Relaxed point defects in ZrO2 (P21/c)

Each is one defect in a periodic cell, named by the atoms that it adds and removes. Nearby atoms may have rearranged, and its site needn't be the most stable one. Unless it was free, the lattice is the bulk crystal's, which may come from another functional.

One interstitial O atom (O49Zr24, charge +2), loosely relaxed in r2SCAN:
73
Lattice="6.0163 -5.2254 -5.2712 6.0163 5.2254 -5.2712 3.4307 0 10.5131" pbc="T T T"
O 8.501 0.84 -7.044
Zr 10.204 -0.237 -6.764
Zr 7.353 2.4 -6.355
O 9.073 -1.759 -6.009
O 10.943 1.268 -5.376
O 11.472 -1.239 -5.168
O 6.295 -1.305 -5.145
O 6.215 3.923 -5.118
O 8.26 -3.648 -4.379
O 8.117 1.78 -4.393
Zr 9.928 2.716 -4.221
Zr 10.022 -2.328 -4.145
Zr 6.643 -5.066 -3.659
Zr 6.949 0.193 -3.731
Zr 12.154 0.234 -3.74
O 8.667 -0.963 -3.449
O 10.538 1.313 -2.76
O 5.261 -3.86 -2.723
O 5.378 1.329 -2.742
O 5.838 -1.339 -2.521
O 11.052 -1.331 -2.533
O 5.801 3.873 -2.504
O 7.635 -4.378 -1.858
O 7.703 0.834 -1.82
O 12.871 0.897 -1.826
O 2.553 0.95 -1.821
Zr 4.263 -0.201 -1.513
Zr 9.438 -0.229 -1.536
Zr 14.573 -0.224 -1.537
Zr 6.514 -2.811 -1.115
Zr 6.548 2.37 -1.125
O 8.275 3.489 -0.937
O 3.112 -1.8 -0.834
O 8.253 -1.759 -0.836
O 4.967 1.302 -0.113
O 10.084 1.278 -0.138
O 5.414 -1.258 0.109
O 10.567 -1.259 0.1
O 2.581 0.203 0.438
O 7.252 -3.457 0.799
O 7.27 1.766 0.799
O 12.401 1.75 0.798
Zr 8.983 -2.375 1.09
Zr 9.01 2.825 1.082
Zr 6.087 0.221 1.517
Zr 11.225 0.232 1.505
O 2.639 -0.725 1.665
O 7.799 -0.862 1.802
O 12.951 -0.881 1.818
O 7.851 4.37 1.791
O 9.641 -3.863 2.517
O 4.494 1.357 2.524
O 9.646 1.362 2.499
O 4.879 -1.343 2.719
O 10.126 -1.333 2.725
O 10.148 3.894 2.763
O 6.815 0.871 3.435
Zr 8.545 -0.199 3.723
Zr 3.425 -0.141 3.79
Zr 5.63 -2.82 4.145
Zr 10.75 -2.778 4.082
Zr 5.654 2.402 4.163
O 7.364 -1.718 4.443
O 7.369 3.477 4.435
O 9.226 1.243 5.149
O 9.272 -3.954 5.174
O 4.047 1.28 5.162
O 4.551 -1.247 5.378
O 6.373 1.726 6.062
Zr 8.083 -2.348 6.359
Zr 8.087 2.776 6.364
Zr 5.191 0.218 6.809
O 6.93 -0.848 7.092

One interstitial O atom (O97Zr48, charge -2), relaxed in r2SCAN:
145
Lattice="-4.2926 10.4509 -5.2517 -4.2926 -10.4509 -5.2517 -6.8782 0 10.5326" pbc="T T T"
O -9.236 1.334 -7.968
O -8.842 -1.34 -7.753
O -6.908 -4.319 -7.074
O -6.832 0.866 -7.147
Zr -10.329 -0.204 -6.779
Zr -8.022 -2.753 -6.374
Zr -8.093 2.34 -6.391
O -6.368 3.461 -6.082
O -6.49 -1.535 -5.719
O -4.518 -9.204 -5.397
O -4.545 -3.931 -5.358
O -4.552 6.468 -5.389
O -4.52 1.248 -5.338
O -9.678 1.276 -5.349
O -9.215 -1.251 -5.106
O -7.325 1.674 -4.466
O -7.309 -3.523 -4.433
O -7.34 6.964 -4.419
Zr -5.566 -7.668 -4.128
Zr -10.782 -2.36 -4.107
Zr -5.63 -2.376 -4.052
Zr -5.63 2.813 -4.145
Zr -5.6 8.075 -4.139
Zr -3.39 5.445 -3.752
Zr -8.508 -4.996 -3.723
Zr -3.382 -5 -3.727
Zr -8.566 0.208 -3.673
Zr -3.376 0.225 -3.706
Zr -8.532 5.439 -3.717
O -6.785 -6.128 -3.424
O -11.956 -0.814 -3.435
O -6.8 4.342 -3.437
O -6.859 -0.919 -3.28
O -4.938 6.57 -2.767
O -10.106 -3.89 -2.737
O -4.943 -3.896 -2.699
O -4.956 1.343 -2.72
O -10.116 1.354 -2.707
O -4.449 -6.576 -2.506
O -9.647 -1.336 -2.473
O -4.472 -1.339 -2.466
O -9.623 3.893 -2.502
O -4.47 3.881 -2.504
O -7.768 -4.343 -1.801
O -2.621 -4.349 -1.801
O -12.992 0.894 -1.79
O -7.765 0.911 -1.785
O -2.62 0.872 -1.801
O -7.769 6.104 -1.794
Zr -6.047 -5.459 -1.514
Zr -6.061 -0.221 -1.469
Zr -6.019 5.035 -1.509
Zr -11.326 -0.234 -1.376
Zr -9.001 -2.82 -1.076
Zr -3.8 -2.837 -1.067
O -12.254 -2.067 -1.086
Zr -8.958 2.406 -1.085
Zr -3.792 2.404 -1.087
Zr -8.955 7.628 -1.082
O -7.236 -6.966 -0.798
O -7.241 -1.743 -0.762
O -2.074 -1.727 -0.802
O -7.217 3.511 -0.801
O -2.067 3.484 -0.818
O -7.247 8.726 -0.787
O -10.531 -3.986 -0.095
O -5.379 -3.965 -0.091
O -10.486 1.325 -0.093
O -5.37 1.283 -0.088
O -10.544 6.503 -0.109
O -5.339 6.538 -0.135
O -10.067 -6.499 0.137
O -4.892 -6.506 0.119
O -9.992 -1.301 0.141
O -4.911 -1.268 0.147
O -10.067 3.967 0.122
O -4.889 3.974 0.125
O -12.373 -0.32 0.578
O -8.223 -8.689 0.835
O -8.206 -3.5 0.842
O -8.194 1.738 0.844
O -3.04 1.738 0.829
O -13.494 1.94 0.904
O -8.224 6.979 0.855
Zr -6.477 -7.619 1.122
Zr -6.498 -2.393 1.13
Zr -11.768 -2.294 1.071
Zr -11.658 2.818 1.124
Zr -6.476 2.835 1.111
Zr -9.425 -4.983 1.541
Zr -14.217 0.06 1.481
Zr -9.442 0.219 1.533
Zr -4.241 0.226 1.544
Zr -9.399 5.422 1.52
O -7.667 -6.09 1.823
O -7.68 -0.869 1.835
O -2.543 -0.885 1.816
O -12.795 4.409 1.812
O -7.647 4.362 1.796
O -13.167 -1.545 2.431
O -10.971 -3.851 2.54
O -5.807 -3.881 2.529
O -5.825 1.346 2.531
O -10.979 6.568 2.509
O -10.989 1.35 2.55
O -10.49 9.108 2.746
O -10.503 -6.551 2.764
O -10.532 -1.298 2.772
O -5.347 -1.343 2.763
O -10.505 3.862 2.751
O -5.336 3.879 2.758
O -8.649 -4.35 3.471
O -8.66 0.865 3.465
O -3.497 0.881 3.455
O -8.719 5.947 3.452
Zr -6.918 -5.443 3.737
Zr -6.925 -0.214 3.739
Zr -6.917 5.006 3.743
Zr -12.074 -5.42 3.755
Zr -12.069 -0.301 3.833
Zr -12.071 4.992 3.75
Zr -9.823 7.562 4.103
Zr -9.86 -8.026 4.181
Zr -9.848 -2.835 4.162
Zr -9.842 2.38 4.168
Zr -4.68 2.4 4.166
O -8.088 -6.976 4.436
O -8.111 -1.739 4.449
O -8.087 3.453 4.441
O -6.251 1.268 5.15
O -10.939 -6.459 5.387
O -10.917 -1.294 5.432
O -5.779 -1.264 5.378
O -10.927 3.935 5.394
O -10.874 9.123 5.374
O -9.072 6.887 5.985
O -9.085 -3.478 6.086
O -9.08 1.738 6.098
Zr -7.349 -2.389 6.362
Zr -7.351 2.836 6.373
Zr -5.104 0.229 6.786
O -8.53 -0.875 7.09
O -8.538 4.35 7.088
O -6.702 1.354 7.767
Zr -7.75 -0.217 9.015

One interstitial O atom (O97Zr48, charge -1, atomic moments summing to 0.9 μB), relaxed in r2SCAN:
145
Lattice="-4.2926 10.4509 -5.2517 -4.2926 -10.4509 -5.2517 -6.8782 0 10.5326" pbc="T T T"
Zr -7.682 0.22 -8.992
O -8.768 -1.345 -7.756
O -6.916 -4.357 -7.053
O -6.914 0.912 -7.076
Zr -10.337 -0.214 -6.764
Zr -8.095 -2.829 -6.342
Zr -8.1 2.418 -6.341
O -6.369 -1.738 -6.068
O -6.445 3.579 -5.874
O -4.548 -9.197 -5.374
O -4.522 -3.982 -5.382
O -9.672 1.281 -5.363
O -4.542 1.291 -5.367
O -4.524 6.482 -5.342
O -9.195 -1.267 -5.128
O -7.34 -3.489 -4.425
O -7.344 1.716 -4.418
O -7.34 6.931 -4.449
Zr -5.608 -7.61 -4.139
Zr -10.78 -2.402 -4.139
Zr -5.588 -2.423 -4.139
Zr -5.63 2.836 -4.094
Zr -5.625 8.046 -4.145
Zr -3.209 -5.065 -3.766
Zr -8.538 -5.004 -3.712
Zr -8.527 0.21 -3.713
Zr -3.385 0.226 -3.729
Zr -8.557 5.437 -3.692
Zr -3.38 5.449 -3.711
O -11.948 -0.869 -3.452
O -6.824 -6.105 -3.434
O -6.795 -0.897 -3.429
O -6.829 4.337 -3.363
O -4.955 -9.11 -2.744
O -10.118 -3.884 -2.722
O -4.913 -3.906 -2.745
O -10.11 1.336 -2.73
O -4.954 1.332 -2.718
O -4.959 6.569 -2.723
O -4.527 -6.569 -2.495
O -9.633 -1.352 -2.495
O -4.463 -1.355 -2.507
O -9.644 3.887 -2.486
O -4.475 3.88 -2.485
O -2.556 -4.357 -1.863
O -7.786 -4.347 -1.796
O -12.992 0.761 -1.804
O -7.778 0.86 -1.795
O -2.632 0.874 -1.801
O -7.781 6.111 -1.788
Zr -6.048 -5.44 -1.52
Zr -11.212 -0.224 -1.512
Zr -6.048 -0.234 -1.513
Zr -6.058 5.005 -1.492
Zr -3.798 -2.866 -1.124
Zr -8.975 -2.83 -1.081
Zr -8.98 2.395 -1.093
Zr -3.811 2.389 -1.077
Zr -8.972 7.619 -1.083
O -12.277 3.23 -1.022
O -7.244 -6.961 -0.793
O -12.38 -1.764 -0.806
O -2.077 -1.756 -0.826
O -7.236 -1.748 -0.799
O -7.23 3.472 -0.796
O -2.076 3.488 -0.804
O -7.23 8.713 -0.806
O -10.546 -3.96 -0.097
O -5.386 -3.954 -0.107
O -10.532 1.246 -0.098
O -5.384 1.26 -0.098
O -10.52 6.524 -0.093
O -5.38 6.498 -0.095
O -10.069 -6.49 0.131
O -4.922 -6.49 0.143
O -10.065 -1.273 0.136
O -4.898 -1.281 0.12
O -10.003 3.925 0.119
O -4.91 3.956 0.138
O -13.35 1.662 0.744
O -13.371 -3.487 0.849
O -8.228 -3.469 0.85
O -8.211 1.732 0.834
O -3.056 1.74 0.834
O -8.213 6.958 0.841
O -8.231 -8.695 0.852
Zr -6.495 -7.603 1.142
Zr -11.641 -2.392 1.124
Zr -6.481 -2.397 1.122
Zr -6.495 2.834 1.122
Zr -11.687 2.857 1.055
Zr -9.401 -5.005 1.544
Zr -9.41 0.229 1.541
Zr -4.247 0.215 1.533
Zr -9.446 5.441 1.539
O -7.657 -6.046 1.818
O -12.833 -0.877 1.84
O -7.665 -0.867 1.822
O -2.513 -0.879 1.814
O -7.682 4.355 1.825
O -13.136 3.78 2.315
O -10.984 -3.874 2.526
O -5.832 -3.883 2.541
O -5.817 1.344 2.526
O -10.972 1.371 2.525
O -10.973 6.597 2.569
O -10.493 -6.572 2.753
O -10.503 -1.329 2.765
O -5.336 -1.343 2.751
O -10.519 3.912 2.764
O -5.346 3.882 2.759
O -10.504 9.102 2.758
O -8.694 -4.377 3.508
O -8.653 0.869 3.47
O -3.493 0.868 3.461
O -8.658 6.091 3.466
Zr -6.917 -0.221 3.74
Zr -6.925 5.01 3.739
Zr -6.984 -5.466 3.83
Zr -12.052 -5.45 3.763
Zr -12.078 -0.199 3.751
Zr -12.048 4.964 3.806
Zr -9.829 -8.104 4.123
Zr -9.852 -2.805 4.181
Zr -9.842 2.393 4.162
Zr -4.674 2.399 4.168
Zr -9.836 7.617 4.177
O -8.088 -1.759 4.435
O -8.107 3.483 4.45
O -6.256 1.271 5.147
O -10.884 -6.532 5.387
O -5.781 -1.268 5.378
O -10.946 -1.236 5.384
O -10.923 3.947 5.413
O -10.928 9.171 5.397
O -8.073 -5.523 6.091
O -9.089 1.751 6.089
O -9.217 -3.272 6.161
Zr -7.37 -2.398 6.385
Zr -7.348 2.834 6.367
Zr -5.113 0.199 6.778
O -8.505 -0.814 7.068
O -8.53 4.351 7.089
O -6.69 1.345 7.774
Zr -7.779 -0.224 9.005

One interstitial O atom (O97Zr48, charge +1, atomic moments summing to 0.9 μB), loosely relaxed in r2SCAN:
145
Lattice="-4.2926 10.4509 -5.2517 -4.2926 -10.4509 -5.2517 -6.8782 0 10.5326" pbc="T T T"
Zr -7.796 0.091 -8.906
O -8.808 -1.354 -7.735
O -6.917 -4.339 -7.066
O -6.912 0.891 -7.108
Zr -10.386 -0.215 -6.743
Zr -8.11 -2.843 -6.327
Zr -8.107 2.389 -6.349
O -6.377 3.485 -6.056
O -6.402 -1.707 -6.017
O -4.446 -9.19 -5.355
O -4.523 -3.964 -5.369
O -9.681 1.265 -5.359
O -4.525 1.263 -5.364
O -4.54 6.472 -5.362
O -9.211 -1.272 -5.113
O -7.345 -3.499 -4.433
O -7.344 1.721 -4.443
O -7.374 6.942 -4.446
Zr -5.62 -7.623 -4.147
Zr -10.777 -2.374 -4.117
Zr -5.62 -2.397 -4.133
Zr -5.624 2.828 -4.142
Zr -5.671 8.019 -4.145
Zr -8.54 -5.006 -3.716
Zr -3.371 -5.018 -3.729
Zr -8.538 0.213 -3.714
Zr -3.379 0.213 -3.724
Zr -8.551 5.426 -3.718
Zr -3.391 5.434 -3.733
O -6.801 -6.103 -3.442
O -11.978 -0.865 -3.401
O -6.812 -0.889 -3.417
O -6.81 4.346 -3.433
O -4.984 -9.119 -2.731
O -10.109 -3.868 -2.725
O -4.948 -3.895 -2.742
O -10.1 1.345 -2.735
O -4.948 1.34 -2.736
O -4.957 6.564 -2.733
O -4.471 -6.583 -2.515
O -4.475 -1.351 -2.509
O -9.653 -1.322 -2.473
O -9.639 3.881 -2.504
O -4.474 3.88 -2.508
O -12.877 1.036 -1.912
O -2.619 -4.366 -1.822
O -7.783 -4.347 -1.8
O -7.765 0.877 -1.805
O -2.618 0.878 -1.81
O -7.785 6.101 -1.803
Zr -6.055 -5.452 -1.522
Zr -11.232 -0.184 -1.485
Zr -6.044 -0.223 -1.515
Zr -6.048 5.011 -1.516
Zr -8.967 -2.819 -1.093
Zr -3.823 -2.846 -1.11
Zr -8.932 2.396 -1.116
Zr -3.812 2.396 -1.099
Zr -8.974 7.619 -1.098
O -7.242 -6.964 -0.811
O -12.408 -1.74 -0.789
O -7.241 -1.732 -0.8
O -2.101 -1.749 -0.823
O -7.215 3.487 -0.809
O -2.064 3.481 -0.815
O -7.254 8.721 -0.79
O -5.401 -3.965 -0.113
O -10.543 -3.948 -0.1
O -10.494 1.327 -0.11
O -5.379 1.269 -0.109
O -10.545 6.506 -0.1
O -5.392 6.498 -0.1
O -10.066 -6.488 0.128
O -4.91 -6.504 0.118
O -4.905 -1.276 0.118
O -10.088 -1.247 0.145
O -10.004 4.002 0.118
O -4.891 3.96 0.121
O -12.964 0.41 0.314
O -8.208 -8.726 0.789
O -13.358 -3.527 0.815
O -8.217 -3.477 0.828
O -3.045 1.729 0.813
O -8.203 1.754 0.835
O -8.211 6.992 0.828
O -13.256 1.701 0.867
Zr -6.485 -7.629 1.107
Zr -11.63 -2.426 1.116
Zr -6.479 -2.395 1.109
Zr -6.473 2.838 1.112
Zr -11.46 2.92 1.135
Zr -9.388 -4.996 1.527
Zr -9.385 0.223 1.536
Zr -4.249 0.218 1.524
Zr -9.363 5.492 1.545
O -7.682 -6.115 1.833
O -7.668 -0.874 1.824
O -2.522 -0.88 1.818
O -12.824 4.276 1.849
O -7.65 4.373 1.819
O -12.944 -1.06 1.986
O -10.97 -3.885 2.528
O -5.828 -3.886 2.519
O -5.824 1.347 2.517
O -10.977 1.358 2.519
O -10.974 6.576 2.536
O -10.498 -6.555 2.748
O -5.341 -1.346 2.747
O -10.518 -1.331 2.761
O -10.448 3.907 2.763
O -5.335 3.89 2.75
O -10.486 9.128 2.782
O -3.506 0.873 3.442
O -8.648 -4.348 3.452
O -8.652 0.868 3.461
O -8.631 6.12 3.453
Zr -6.919 -5.435 3.735
Zr -6.914 -0.219 3.739
Zr -6.908 5.014 3.74
Zr -12.084 -5.43 3.754
Zr -12.065 -0.227 3.783
Zr -12.07 4.995 3.761
Zr -9.866 -7.987 4.097
Zr -9.829 -2.829 4.171
Zr -9.825 2.387 4.18
Zr -4.682 2.399 4.152
Zr -9.845 7.611 4.179
O -8.101 3.492 4.45
O -8.1 -6.945 4.507
O -8.106 -1.736 4.459
O -6.259 1.272 5.145
O -10.897 -6.51 5.39
O -10.924 -1.277 5.398
O -5.777 -1.267 5.379
O -10.924 3.943 5.39
O -10.985 9.125 5.414
O -9.066 -3.505 6.086
O -9.076 1.733 6.085
Zr -7.345 -2.391 6.376
Zr -7.357 2.837 6.356
Zr -5.119 0.228 6.768
O -8.525 -0.875 7.096
O -8.535 4.346 7.093
O -6.688 1.358 7.779
Zr -7.781 -0.226 9.018
